Relaxed structures: amorphous SiO2/HfO2 with an oxide layer of 75% Rb and 25% Sn

Each slab has the added oxide between SiO2 below and HfO2 above. Learned potentials melted, quenched and relaxed it. DFT then relaxed only its middle, for up to 12 steps.

A slab (Hf24O103Rb6Si24Sn2), relaxed in r2SCAN:
159
Lattice="10.5 0 0 0 10.5 0 0 0 29" pbc="T T F"
O 1.223 1.496 5.217
O 0.797 4.043 5.21
O 8.543 4.627 5.186
O 10.306 6.548 5.208
O 5.775 4.204 5.447
O 3.434 2.932 5.501
O 0.224 9.252 5.546
Si 10.056 5 5.69
Si 1.808 2.898 5.826
Si 1.114 0.074 5.998
Si 7.151 4.893 6.01
O 6.842 6.506 6.042
O 2.092 7.518 6.038
Si 0.482 7.724 6.09
O 2.669 10.062 6.052
O 4.549 8.046 6.348
Si 4.738 3.371 6.404
Si 3.081 8.616 6.686
Si 5.918 7.465 6.979
O 5.706 2.26 7.174
O 10.038 4.964 7.322
O 0.391 0.531 7.367
O 1.788 3.089 7.463
O 7.397 4.171 7.457
O 6.677 8.809 7.461
O 8.363 1.619 7.552
O 4.088 4.281 7.6
O 0.072 7.45 7.666
Si 7.131 2.637 7.941
Si 9.507 0.617 8.174
Si 2.647 4.184 8.336
O 1.87 5.605 8.325
Si 0.286 5.98 8.346
O 5.611 6.534 8.271
O 2.691 8.867 8.251
O 8.942 9.605 8.279
Si 7.537 9.067 8.806
O 6.956 2.611 9.542
O 9.848 1.232 9.634
O 8.002 7.732 9.641
O 7.295 5.302 9.658
O 10.004 5.932 9.74
O 2.656 3.51 9.81
Si 5.808 6.009 9.805
Si 2.853 9.278 9.758
O 6.702 9.921 9.917
O 4.106 10.31 9.979
O 4.295 5.548 10.235
Si 8.503 6.289 10.194
O 1.474 9.914 10.248
O 3.074 7.823 10.419
Si 5.449 10.377 10.881
Si 10.073 1.847 11.104
O 0.396 3.239 11.126
Si 7.027 2.525 11.15
Si 3.266 6.431 11.192
Si 1.99 3.731 11.3
O 6.111 6.594 11.348
O 2.019 5.426 11.433
O 5.968 1.306 11.515
O 8.53 2.109 11.672
O 8.509 5.967 11.804
Si 0.997 9.742 11.807
O 6.648 3.924 11.912
O 0.292 0.752 12.096
O 5.134 9.38 12.142
O 0.004 8.603 12.16
Si 6.989 5.526 12.276
O 2.631 3.102 12.583
O 2.499 9.611 12.569
O 3.666 7.086 12.662
Si 3.833 8.726 12.958
Rb 8.189 9.774 12.965
Rb 0.297 6.366 13.653
O 6.732 5.731 13.816
Rb 1.946 1.106 14.549
Rb 4.038 4.57 14.503
O 4.092 8.856 14.529
O 8.56 7.963 14.911
O 1.266 8.655 15.307
Rb 9.256 2.913 15.381
Sn 7.224 6.682 15.557
O 9.416 0.213 15.806
O 5.299 6.605 16.04
Hf 3 8.006 16.042
O 2.233 6.146 16.113
Sn 9.949 8.83 16.101
O 8.437 5.291 16.183
Rb 5.49 0.484 16.684
O 3.112 9.58 17.353
O 3.237 1.867 17.612
O 7.653 2.023 17.572
O 10.141 7.372 17.561
O 7.621 9.633 17.559
O 7.215 7.114 17.729
O 0.262 1.853 17.793
O 0.204 4.75 17.846
O 0.251 9.773 17.807
O 3.593 7.213 17.94
Hf 8.964 0.542 17.983
Hf 5.377 6.039 18.042
O 3.916 4.618 18.088
Hf 2.023 5.663 18.118
Hf 8.857 5.711 18.144
Hf 1.85 0.519 18.208
O 6.747 4.648 18.383
Hf 3.587 2.948 19.246
Hf 7.221 8.587 19.245
Hf 7.286 2.955 19.291
Hf 0.174 3.205 19.324
O 5.42 9.572 19.266
Hf 0.103 8.413 19.39
Hf 3.724 8.622 19.388
O 8.936 4.243 19.544
O 1.951 4.201 19.555
O 8.964 9.631 19.647
O 5.421 2.179 19.711
O 1.696 6.972 19.671
O 1.944 9.597 19.697
O 1.928 1.732 19.842
O 8.975 1.741 19.789
O 5.409 7.037 19.784
O 8.919 7.041 19.792
O 3.663 2.944 21.448
O 7.168 2.944 21.448
O 0.157 2.947 21.453
O 0.166 8.2 21.462
O 3.672 8.199 21.453
O 7.167 8.197 21.457
O 3.663 0.419 21.647
O 7.166 0.416 21.649
O 3.667 5.671 21.639
O 7.166 5.669 21.648
O 0.162 0.419 21.654
O 0.164 5.673 21.651
Hf 1.913 1.536 21.936
Hf 5.415 1.533 21.93
Hf 8.913 1.536 21.937
Hf 1.917 6.79 21.937
Hf 5.417 6.788 21.936
Hf 8.914 6.789 21.943
Hf 0.163 4.201 23.038
Hf 3.665 4.201 23.03
Hf 7.164 4.197 23.034
Hf 3.666 9.45 23.04
Hf 7.164 9.449 23.044
Hf 0.164 9.452 23.047
O 1.912 2.909 23.404
O 5.415 2.905 23.399
O 8.91 2.906 23.41
O 1.923 8.158 23.412
O 5.416 8.155 23.413
O 8.914 8.157 23.419
O 1.914 0.101 23.468
O 5.414 0.098 23.463
O 8.912 0.1 23.471
O 1.918 5.349 23.459
O 5.412 5.347 23.46
O 8.912 5.348 23.467

A slab (Hf24O103Rb6Si24Sn2), relaxed in r2SCAN:
159
Lattice="10.5 0 0 0 10.5 0 0 0 30" pbc="T T F"
O 5.078 5.465 5.531
O 4.267 8.167 5.477
O 4.216 2.88 5.606
O 3.462 0.288 5.72
O 9.48 2.924 5.918
O 1.594 2.156 6
O 6.843 3.628 5.97
O 1.657 8.867 6.117
Si 5.261 3.991 6.231
Si 5.203 6.975 6.157
Si 3.259 9.254 6.228
Si 3.172 1.799 6.277
O 6.788 7.422 6.259
O 10.28 0.239 6.353
O 8.656 5.58 6.44
Si 0.085 1.847 6.549
Si 8.335 3.964 6.545
O 9.494 8.159 6.489
Si 0.212 9.227 6.84
Si 8.275 7.118 6.921
O 4.516 6.729 7.596
O 4.916 3.97 7.843
O 3.715 9.208 7.798
O 3.427 1.845 7.888
O 8.313 3.641 8.125
O 0.013 2.103 8.15
O 8.092 7.309 8.541
O 0.502 9.185 8.458
Si 3.869 7.798 8.596
Si 4.4 2.756 8.816
Si 9.313 2.744 9.019
O 2.362 7.375 9.024
O 5.733 1.923 9.211
Si 0.791 7.935 9.57
O 8.334 1.623 9.745
O 0.356 6.295 9.65
O 3.523 3.249 10.027
O 4.625 8.21 10.009
Si 8.385 7.491 10.116
O 10.082 3.56 10.176
Si 6.895 2.159 10.316
O 9.682 8.381 10.311
O 7.038 3.753 10.406
O 5.74 5.992 10.648
O 8.34 6.027 10.865
O 7.105 8.249 10.879
Si 7.034 5.143 11.145
Si 1.159 6.2 11.086
Si 5.642 7.554 11.056
O 2.625 5.475 11.15
O 1.371 7.827 11.258
Si 2.981 3.92 11.365
Si 0.104 3.698 11.7
O 6.584 1.576 11.783
O 1.645 3.11 11.815
Rb 9.486 10.469 11.952
O 0.254 5.28 12.092
O 4.206 3.752 12.39
O 9.587 2.845 12.572
Rb 3.273 10.007 12.608
O 6.752 4.861 12.716
O 5.152 7.62 12.651
Si 5.406 4.201 13.349
Si 6.479 1.458 13.443
O 5.614 0.231 13.861
O 7.997 1.469 14.05
O 5.859 2.877 14.123
Si 4.867 7.047 14.145
Si 9.446 2.31 14.155
O 4.815 5.41 14.268
O 0.077 1.263 14.467
O 3.514 7.64 14.877
O 9.272 3.718 14.96
O 5.798 7.502 15.454
O 1.533 4.338 15.948
Rb 8.573 8.051 16.039
Si 4.346 7.726 16.362
Rb 1.742 0.742 16.531
Rb 6.487 0.664 16.54
Rb 6.822 4.448 16.633
Sn 10.19 4.118 16.704
Sn 3.135 4.45 16.988
O 4.075 6.26 17.134
O 4.199 9.089 17.141
O 4.15 2.81 17.154
O 9.37 5.84 17.17
O 9.44 2.423 17.322
O 0.262 4.221 18.837
O 5.458 0.762 18.982
O 2.882 4.482 18.96
O 5.51 7.713 19.042
O 8.234 7.846 19.031
O 0.211 7.853 19.036
O 0.23 0.632 19.065
O 8.208 0.64 19.107
O 2.977 0.748 19.066
O 5.4 4.34 19.09
O 8.219 4.241 19.159
O 2.992 7.75 19.212
Hf 4.317 2.44 19.312
Hf 9.475 2.404 19.338
Hf 9.481 6.064 19.264
Hf 4.257 9.476 19.327
Hf 4.325 6.109 19.531
Hf 9.558 9.499 19.58
Hf 1.633 0.751 20.587
Hf 6.836 0.75 20.596
Hf 1.56 4.26 20.564
Hf 6.851 4.264 20.613
Hf 1.584 7.753 20.61
Hf 6.887 7.764 20.587
O 0.458 5.97 20.721
O 0.483 2.525 20.761
O 5.73 2.497 20.784
O 5.718 9.505 20.782
O 3.016 2.588 20.942
O 8.226 2.457 21.045
O 5.739 6.043 20.952
O 8.259 6.063 20.995
O 0.477 9.504 20.988
O 3.006 9.545 21.024
O 2.985 5.962 21.08
O 8.239 9.483 21.105
O 1.848 0.764 22.721
O 7.097 0.761 22.721
O 1.847 4.262 22.723
O 7.095 4.264 22.723
O 1.847 7.764 22.72
O 7.098 7.759 22.72
O 4.375 0.764 22.922
O 9.627 0.76 22.921
O 4.375 4.266 22.921
O 9.625 4.258 22.922
O 4.376 7.764 22.919
O 9.626 7.761 22.919
Hf 3.265 2.514 23.206
Hf 8.514 2.509 23.207
Hf 3.264 6.015 23.206
Hf 8.515 6.01 23.206
Hf 3.265 9.513 23.206
Hf 8.516 9.512 23.206
Hf 0.603 0.759 24.309
Hf 5.85 0.762 24.308
Hf 0.601 4.258 24.308
Hf 5.85 4.263 24.309
Hf 0.6 7.76 24.307
Hf 5.853 7.762 24.307
O 1.899 2.511 24.679
O 4.705 2.516 24.734
O 7.145 2.511 24.678
O 9.957 2.509 24.733
O 1.899 6.013 24.68
O 4.708 6.016 24.733
O 7.149 6.015 24.68
O 9.958 6.01 24.731
O 1.899 9.511 24.679
O 4.707 9.512 24.733
O 7.147 9.514 24.677
O 9.957 9.51 24.733

A slab (Hf24O103Rb6Si24Sn2), relaxed in r2SCAN:
159
Lattice="10.5 0 0 0 10.5 0 0 0 29" pbc="T T F"
O 6.141 0.869 5.05
O 5.346 5.989 5.228
O 4.824 8.987 5.17
O 8.602 1.873 5.337
O 6.362 3.542 5.276
O 3.577 0.885 5.67
Si 7.016 2.098 5.676
Si 4.957 0.007 5.778
O 0.947 1.643 5.811
O 10.083 3.88 5.799
Si 5.143 7.518 5.838
O 1.465 5.712 5.904
O 9.335 6.486 5.861
Si 9.977 2.309 6.145
Si 5.979 4.816 6.206
O 6.708 7.78 6.318
Si 10.425 5.354 6.356
Si 2.174 0.802 6.49
O 1.809 9.721 6.462
Si 7.979 6.825 6.736
O 3.753 7.246 6.701
O 7.331 5.355 6.925
Si 2.366 6.455 7.055
O 6.782 2.084 7.289
O 5.356 10.391 7.375
O 5.014 4.557 7.486
O 1.222 7.476 7.6
O 9.706 1.882 7.692
Si 1.21 9.049 7.81
O 10.347 5.186 7.971
Si 6.513 0.741 8.146
O 2.41 1.189 8.087
O 8.545 7.534 8.056
O 10.334 9.829 8.085
O 2.702 5.34 8.182
O 7.905 10.429 8.165
Si 9.359 0.531 8.526
Si 4.13 4.897 8.803
O 2.179 9.295 9.086
Si 2.514 0.327 9.454
O 6.18 1.283 9.63
Si 10.364 5.37 9.594
Si 8.475 7.547 9.669
O 3.772 3.608 9.751
O 4.842 5.976 9.785
O 8.904 5.991 10.042
O 1.006 6.442 10.038
O 9.381 0.943 10.083
O 3.914 0.253 10.213
O 7.132 8.063 10.319
O 9.692 8.47 10.283
O 1.465 0.905 10.505
O 0.084 4.086 10.558
Si 5.239 0.876 10.876
Si 0.028 0.987 11.231
Si 3.691 3.392 11.376
Si 4.516 6.232 11.378
Si 1.607 6.649 11.517
O 3.159 7.13 11.469
Rb 7.67 3.927 11.569
O 4.774 2.2 11.722
Si 9.975 8.66 11.868
O 5.917 10.342 11.869
O 2.265 3.039 12.019
O 4.322 4.742 12.042
Si 0.693 3.791 12.147
O 10.41 2.241 12.178
O 5.617 6.947 12.245
O 10.379 10.191 12.182
O 1.532 5.301 12.335
O 0.821 7.841 12.303
Hf 6.759 8.55 12.324
O 8.703 8.24 12.725
Rb 2.906 9.928 12.982
O 10.272 4.207 13.474
O 7.591 3.53 14.248
O 6.413 8.923 14.216
Sn 9.585 3.028 14.949
O 7.158 6.222 14.851
Rb 3.13 4.551 14.966
Rb 6.077 1.209 15.082
Si 7.3 4.7 15.344
Rb 0.642 8.009 15.418
O 2.119 10.427 15.409
O 0.95 2.701 15.524
Hf 7.086 8.017 15.82
O 8.825 1.439 15.856
O 5.982 4.306 16.246
O 8.766 4.577 16.165
O 8.697 9.078 16.191
Hf 1.831 1.291 16.645
O 5.74 8.948 16.859
Hf 8.758 0.152 17.442
O 2.633 3.142 17.61
O 0.448 6.029 17.566
O 3.658 0.912 17.749
O 7.25 6.548 17.702
O 0.237 0.779 17.846
O 6.901 0.877 17.885
O 3.844 5.714 17.974
Hf 9.163 5.247 18.132
Sn 5.797 4.937 18.158
Hf 4.938 9.948 18.334
Hf 1.833 4.828 18.485
O 3.318 8.739 18.462
O 10.395 3.762 18.609
O 7.588 3.902 18.659
O 8.423 9.128 18.874
O 5.202 3.301 19.145
Rb 0.631 8.596 19.261
Hf 6.974 2.132 19.45
Hf 3.512 2.2 19.393
Hf 3.885 7.197 19.483
Hf 7.358 7.649 19.523
Hf 0.333 2.067 19.564
O 5.558 8.584 19.697
O 8.912 1.334 19.777
O 5.3 0.898 19.949
O 5.651 6.061 19.89
O 2.136 6.23 19.935
O 8.857 6.231 19.878
O 1.946 0.876 19.97
O 1.984 3.466 19.997
O 0.213 2.111 21.613
O 3.707 2.114 21.611
O 7.215 2.111 21.61
O 0.212 7.36 21.608
O 3.707 7.363 21.608
O 7.215 7.361 21.606
O 0.218 4.833 21.804
O 3.715 4.837 21.803
O 7.217 4.835 21.798
O 0.216 10.084 21.803
O 3.715 10.088 21.802
O 7.216 10.086 21.804
Hf 1.965 0.705 22.096
Hf 5.466 0.703 22.094
Hf 8.967 0.702 22.096
Hf 1.965 5.954 22.095
Hf 5.467 5.953 22.09
Hf 8.968 5.952 22.091
Hf 0.216 3.368 23.197
Hf 3.715 3.37 23.195
Hf 7.217 3.369 23.191
Hf 0.215 8.616 23.193
Hf 3.714 8.62 23.192
Hf 7.216 8.615 23.191
O 1.964 2.078 23.568
O 5.465 2.078 23.562
O 8.966 2.075 23.566
O 1.968 4.52 23.624
O 5.468 4.519 23.618
O 8.965 4.518 23.62
O 1.963 7.327 23.564
O 5.465 7.327 23.558
O 8.965 7.324 23.561
O 1.966 9.769 23.622
O 5.465 9.767 23.621
O 8.966 9.766 23.623

A slab (Hf24O103Rb6Si24Sn2), relaxed in r2SCAN:
159
Lattice="10.5 0 0 0 10.5 0 0 0 29" pbc="T T F"
O 1.266 4.502 5.041
O 9.204 5.132 5.218
O 0.423 7.21 5.15
O 2.024 1.841 5.367
O 6.231 4.824 5.406
O 1.295 9.807 5.435
O 7.524 7.031 5.475
Si 0.225 5.643 5.606
O 9.134 9.117 5.59
O 6.347 9.361 5.556
O 3.734 3.728 5.75
Si 7.704 5.474 5.813
Si 2.143 3.384 5.87
Si 0.193 8.676 5.875
Si 7.675 8.526 6.037
O 3.873 10.435 5.958
Si 2.305 0.413 6.1
Si 4.957 4.532 6.435
Si 5.14 9.681 6.632
O 4.251 5.845 7.073
O 0.579 5.734 7.2
O 1.551 3.405 7.412
O 7.866 5.01 7.361
O 4.654 8.32 7.371
O 0.396 8.59 7.466
O 2.048 0.667 7.684
O 5.615 3.677 7.652
O 7.579 8.41 7.662
O 5.914 10.472 7.833
O 7.849 2.363 8.101
Si 7.139 3.821 8.181
Si 4.088 7.032 8.161
Si 1.022 4.642 8.324
O 10.215 1.208 8.546
O 2.556 7.418 8.511
Si 7.001 9.549 8.656
Si 1.189 8.236 8.815
Si 1.159 0.671 9.078
Si 8.753 1.464 9.145
O 8.124 10.498 9.184
O 2.225 5.024 9.415
Rb 4.266 1.935 9.535
O 0.109 4.084 9.588
O 4.795 6.664 9.579
O 1.442 9.625 9.559
O 6.961 4.291 9.714
O 0.3 7.306 9.74
O 6.226 8.954 9.92
O 1.62 1.562 10.305
O 8.749 6.087 10.405
O 8.525 2.168 10.554
Si 1.315 4.514 10.713
Si 7.601 5.121 10.938
Si 10.066 6.753 11.04
Si 5.011 6.602 11.194
O 9.85 10.316 11.182
Si 6.036 9.308 11.488
O 6.485 6.078 11.586
O 5.388 0.283 11.744
O 2.254 3.69 11.743
O 0.579 5.621 11.666
O 4.04 5.506 11.883
O 4.965 8.1 11.906
Si 8.466 2.558 12.117
O 8.128 4.172 12.128
O 9.71 7.83 12.159
O 7.468 9.201 12.222
Sn 0.797 0.848 12.331
O 4.739 2.846 12.272
Si 9.135 9.39 12.293
Si 3.652 4.048 12.559
O 7.175 1.867 12.833
O 9.888 2.358 12.809
Si 5.56 1.511 12.915
O 9.574 10.029 13.664
O 3.337 4.231 14.104
O 5.12 0.987 14.318
Rb 7.313 5.445 14.617
Rb 0.53 4.384 14.702
Rb 4.101 8.956 14.91
Rb 0.725 8.501 15.042
Rb 7.417 10.082 15.094
O 9.557 6.603 15.651
O 5.209 6.552 15.814
Sn 3.979 4.962 15.886
O 8.597 7.688 15.874
O 2.343 6.184 15.982
O 5.468 3.542 16.079
Hf 5.271 2.015 17.331
O 6.579 8.805 17.338
O 7.242 1.19 17.415
O 3.318 3.157 17.361
O 3.684 0.6 17.535
O 0.271 0.33 17.631
O 0.252 2.843 17.577
O 0.423 8.075 17.64
O 3.687 8.231 17.57
O 0.29 5.564 17.724
O 7.277 5.897 17.699
Hf 9.181 6.912 17.66
Hf 5.521 7.13 17.786
O 3.911 5.639 17.883
Hf 2.07 6.857 17.918
Hf 9.117 1.596 18.015
Hf 1.943 1.715 18.029
O 5.567 3.242 18.899
O 8.843 8.54 18.981
O 8.758 3.24 19.059
Hf 3.757 9.595 19.124
Hf 7.012 9.672 19.09
Hf 3.714 4.239 19.25
Hf 0.195 4.279 19.167
Hf 7.194 4.6 19.228
Hf 0.267 9.438 19.158
O 5.465 0.489 19.53
O 1.965 3.099 19.521
O 2.04 8.427 19.462
O 5.454 8.41 19.522
O 1.989 0.44 19.611
O 8.98 0.501 19.621
O 2.019 5.63 19.612
O 9.019 5.701 19.631
O 5.522 5.706 19.69
O 0.236 4.55 21.291
O 7.239 4.546 21.294
O 3.736 4.555 21.29
O 0.227 9.8 21.294
O 3.731 9.801 21.29
O 7.237 9.797 21.296
O 0.234 1.825 21.494
O 3.736 1.825 21.492
O 7.237 1.822 21.499
O 0.231 7.074 21.48
O 3.734 7.077 21.476
O 7.233 7.071 21.484
Hf 1.983 0.711 21.78
Hf 5.484 0.711 21.786
Hf 8.985 0.708 21.787
Hf 1.982 5.96 21.768
Hf 5.482 5.958 21.774
Hf 8.983 5.955 21.774
Hf 0.238 3.296 22.878
Hf 3.736 3.296 22.876
Hf 7.238 3.293 22.881
Hf 0.232 8.539 22.872
Hf 3.732 8.541 22.869
Hf 7.234 8.538 22.874
O 1.985 4.585 23.241
O 5.483 4.584 23.246
O 8.988 4.583 23.249
O 1.979 9.83 23.245
O 5.479 9.829 23.248
O 1.987 2.145 23.307
O 5.485 2.144 23.313
O 8.987 2.143 23.315
O 1.984 7.389 23.296
O 5.481 7.389 23.3
O 8.983 7.387 23.301
O 8.982 9.827 23.254

A slab (Hf24O103Rb6Si24Sn2), relaxed in r2SCAN:
159
Lattice="10.5 0 0 0 10.5 0 0 0 30" pbc="T T F"
O 4.432 2.27 5.458
O 1.666 3.479 5.575
O 6.175 0.134 5.743
O 9.395 3.806 5.802
O 7.003 2.709 5.876
O 8.606 9.774 6.127
Si 5.783 1.675 6.185
Si 3.135 2.977 6.191
O 7.207 5.324 6.418
O 6.801 7.912 6.4
O 0.163 8.031 6.45
Si 0.353 3.848 6.526
Si 7.929 3.869 6.528
Si 7.053 9.508 6.569
O 0.58 0.2 6.683
O 3.737 4.37 6.756
O 2.503 6.864 6.902
Si 10.016 9.482 6.866
O 0.433 5.36 7.143
O 2.725 1.775 7.196
Si 6.63 6.561 7.305
Si 0.928 6.899 7.356
Si 3.577 5.791 7.502
O 5.041 6.431 7.593
Si 1.262 1.297 7.686
O 0.365 2.667 7.673
O 5.627 1.62 7.819
O 8.175 3.65 8.115
O 6.676 9.743 8.142
O 9.646 9.429 8.434
O 7.392 6.573 8.749
Si 6.426 0.661 8.877
O 2.892 5.455 8.933
O 0.65 7.372 8.911
O 1.536 0.612 9.115
O 7.923 1.244 9.14
Si 8.206 2.799 9.457
Si 10.176 8.485 9.624
O 0.589 4.834 10.134
O 9.606 2.849 10.245
O 5.635 0.526 10.268
Si 2.082 5.342 10.317
Si 7.923 6.618 10.281
O 6.952 3.304 10.377
O 8.925 7.898 10.429
Si 1.574 0.054 10.609
O 8.793 5.363 10.726
O 0.405 9.439 10.729
O 2.923 9.806 11.136
Si 9.855 4.202 11.184
O 2.249 6.735 11.216
O 6.743 6.765 11.342
O 2.73 4.268 11.409
O 1.381 1.303 11.659
Si 5.347 0.942 11.797
O 3.993 1.831 11.922
Si 7.09 3.334 12.007
O 8.628 3.52 12.4
Rb 9.138 0.5 12.542
O 6.551 1.809 12.457
O 0.326 4.362 12.541
O 4.574 6.44 12.491
O 6.144 4.452 12.649
Si 3.05 6.756 12.636
O 5.051 10.036 12.617
Si 2.593 1.637 12.717
Si 6.143 6.117 12.735
Si 3.466 9.636 12.678
Si 1.899 4.303 12.81
O 2.971 8.243 13.306
O 2.763 0.288 13.615
O 2.268 2.935 13.62
O 2.334 5.649 13.636
O 6.784 6.623 14.064
Rb 9.383 6.074 14.245
O 9.764 0.161 15.048
O 9.923 3.613 15.737
Sn 9.878 1.643 16.269
Rb 6.557 4.124 16.346
Rb 7.599 9.068 16.347
Rb 1.575 9.224 16.417
Rb 2.628 3.922 16.487
O 1.157 1.42 17.092
O 8.106 1.615 17.139
O 0.95 6.04 17.221
O 8.334 5.983 17.218
Sn 9.92 4.798 17.347
O 10.139 3.137 18.58
O 9.857 8.027 18.841
O 2.965 2.712 18.929
O 6.183 2.696 18.907
O 2.901 7.94 18.873
O 6.308 7.924 18.877
O 2.907 0.203 18.982
O 6.267 0.174 18.971
O 9.821 0.42 19.047
O 2.981 5.44 19.015
O 6.227 5.432 18.989
Hf 7.921 1.429 19.133
Hf 1.194 1.493 19.145
Hf 1.176 6.741 19.229
Hf 8.041 6.719 19.235
O 9.849 5.554 19.286
Hf 4.601 6.754 19.421
Hf 4.577 1.501 19.458
Hf 9.852 9.367 20.424
O 8.17 2.947 20.492
Hf 2.863 4.077 20.515
Hf 6.347 4.081 20.488
Hf 2.82 9.327 20.488
Hf 6.373 9.305 20.5
Hf 9.907 4.028 20.57
O 1.1 2.902 20.687
O 1.1 8.204 20.683
O 8.106 8.199 20.677
O 4.598 8.19 20.805
O 1.139 0.204 20.895
O 8.032 0.203 20.914
O 4.6 2.928 20.876
O 1.193 5.46 20.933
O 7.997 5.463 20.94
O 4.6 0.2 20.991
O 4.612 5.463 20.997
O 2.85 4.299 22.629
O 6.349 4.301 22.627
O 9.859 4.3 22.629
O 2.851 9.549 22.628
O 9.859 9.549 22.629
O 6.353 9.553 22.628
O 2.851 1.577 22.824
O 6.347 1.58 22.821
O 9.848 1.577 22.826
O 2.847 6.827 22.828
O 6.347 6.829 22.825
O 9.845 6.826 22.827
Hf 1.099 0.464 23.112
Hf 4.599 0.465 23.112
Hf 8.097 0.467 23.113
Hf 1.097 5.714 23.115
Hf 4.596 5.716 23.114
Hf 8.095 5.716 23.115
Hf 2.85 3.05 24.213
Hf 6.348 3.051 24.212
Hf 9.851 3.051 24.213
Hf 2.848 8.301 24.214
Hf 6.348 8.302 24.213
Hf 9.848 8.3 24.214
O 1.1 1.904 24.636
O 4.6 1.905 24.638
O 8.096 1.906 24.637
O 1.101 4.345 24.588
O 4.598 4.347 24.586
O 8.099 4.345 24.584
O 1.096 7.154 24.638
O 4.599 7.156 24.639
O 8.094 7.154 24.641
O 1.1 9.594 24.586
O 4.598 9.596 24.584
O 8.1 9.596 24.583

A slab (Hf24O103Rb6Si24Sn2), relaxed in r2SCAN:
159
Lattice="10.5 0 0 0 10.5 0 0 0 29" pbc="T T F"
O 7.487 4.775 5.076
O 4.785 4.361 5.185
O 6.222 2.207 5.348
O 2.153 3.563 5.545
O 9.976 4.324 5.509
O 9.567 6.902 5.541
Si 6.265 3.812 5.634
O 0.274 1.742 5.835
Si 8.825 5.439 5.839
O 1.538 8.068 5.761
O 9.984 9.557 5.93
O 6.051 10.086 5.908
O 8.296 1.01 6.002
Si 0.625 3.317 6.079
Si 3.409 4.463 6.068
O 2.889 5.972 6.09
O 4.306 8.141 6.165
Si 6.728 1.001 6.332
Si 10.488 8.053 6.279
Si 9.77 0.587 6.422
Si 2.859 7.511 6.53
Si 5.507 8.925 6.911
O 6.395 3.799 7.255
O 8.242 5.737 7.325
O 6.797 7.999 7.349
O 0.604 3.731 7.634
O 3.838 4.085 7.602
O 2.246 0.118 7.921
O 0.049 7.833 7.931
O 9.853 0.628 8.029
O 6.477 1.127 7.96
Si 7.15 6.618 8.142
O 2.609 7.785 8.113
O 4.895 9.647 8.23
Si 5.287 4.387 8.264
O 5.663 5.964 8.33
Si 0.842 0.39 8.755
Si 3.637 10.453 8.8
Si 1.23 8.004 9.015
O 4.172 1.423 9.12
Si 0.689 3.349 9.213
Si 5.749 1.788 9.335
O 1.107 1.783 9.528
O 5.635 3.415 9.506
O 7.597 7.098 9.625
O 0.797 9.501 9.627
O 1.784 4.35 9.871
O 9.78 3.567 9.975
O 1.169 6.942 10.206
O 3.342 9.683 10.188
O 6.287 1.227 10.764
Si 6.624 7.099 10.932
O 5.523 8.264 10.915
Si 1.516 5.527 10.966
O 6.039 5.596 11.221
Si 4.226 9.117 11.423
Si 9.754 3.75 11.628
Rb 9.36 9.985 11.797
O 0.26 5.054 11.872
O 2.844 5.717 11.851
O 8.267 4.295 12.006
O 7.642 6.998 12.244
O 3.141 8.301 12.261
O 4.683 10.351 12.335
Si 5.927 0.976 12.41
Si 7.175 5.369 12.398
O 10.161 2.47 12.451
Rb 2.088 1.114 12.993
Si 3.039 6.857 13.012
O 7.151 0.299 13.134
O 5.174 2.195 13.196
O 4.538 6.727 13.642
O 6.626 5.063 13.854
O 1.757 6.816 13.933
O 0.294 9.586 14.402
Rb 8.918 1.495 14.749
Si 5.37 5.763 14.654
Rb 8.166 8.481 14.738
O 4.397 4.553 15.041
Rb 0.9 4.515 15.094
Sn 4.845 2.64 15.2
Rb 4.839 9.491 15.277
Sn 1.088 8.137 15.402
O 3.09 1.847 15.623
O 6.086 6.692 15.749
O 6.392 1.633 15.846
O 10.034 6.932 15.9
O 2.96 7.737 16.116
O 4.794 2.978 17.45
O 1.006 3.031 17.521
O 0.922 8.354 17.53
O 8.255 2.874 17.643
O 8.326 0.402 17.658
O 1.129 0.528 17.679
O 4.548 0.466 17.687
Hf 2.828 1.744 17.702
O 8.19 5.58 17.657
O 4.544 5.664 17.722
O 1.238 5.8 17.771
Hf 6.402 6.683 17.754
Hf 6.485 1.68 17.874
Hf 9.835 6.95 17.939
Hf 2.947 6.984 17.935
O 7.899 8.103 17.93
Hf 9.952 1.792 18.127
O 5.13 8.172 18.199
Hf 1.127 9.591 19.146
O 2.913 3.133 19.209
Hf 4.639 4.252 19.154
Hf 8.171 4.264 19.194
Hf 1.19 4.351 19.181
Hf 8.288 9.623 19.189
Hf 4.494 9.723 19.232
O 2.827 8.445 19.313
O 6.404 3.09 19.389
O 9.916 8.414 19.46
O 6.423 0.176 19.553
O 2.829 0.463 19.634
O 9.941 3.143 19.572
O 9.897 5.648 19.623
O 6.411 5.667 19.606
O 9.918 0.438 19.685
O 2.916 5.619 19.708
O 1.149 4.494 21.322
O 4.651 4.491 21.32
O 8.146 4.493 21.319
O 1.153 9.744 21.326
O 4.647 9.742 21.32
O 8.148 9.742 21.323
O 1.149 1.772 21.518
O 4.647 1.77 21.519
O 8.148 1.769 21.516
O 1.149 7.022 21.517
O 4.649 7.019 21.514
O 8.149 7.021 21.517
Hf 2.897 0.657 21.808
Hf 6.396 0.658 21.805
Hf 9.898 0.659 21.807
Hf 2.899 5.907 21.803
Hf 6.398 5.907 21.803
Hf 9.898 5.909 21.804
Hf 1.148 3.245 22.907
Hf 4.648 3.245 22.907
Hf 8.147 3.245 22.904
Hf 1.15 8.493 22.909
Hf 4.649 8.494 22.905
Hf 8.149 8.494 22.908
O 2.896 2.098 23.333
O 6.398 2.099 23.329
O 9.898 2.1 23.331
O 2.899 4.54 23.278
O 6.398 4.542 23.281
O 9.895 4.541 23.278
O 2.9 7.346 23.329
O 6.399 7.348 23.329
O 9.9 7.348 23.331
O 2.902 9.789 23.284
O 6.396 9.791 23.279
O 9.898 9.79 23.282
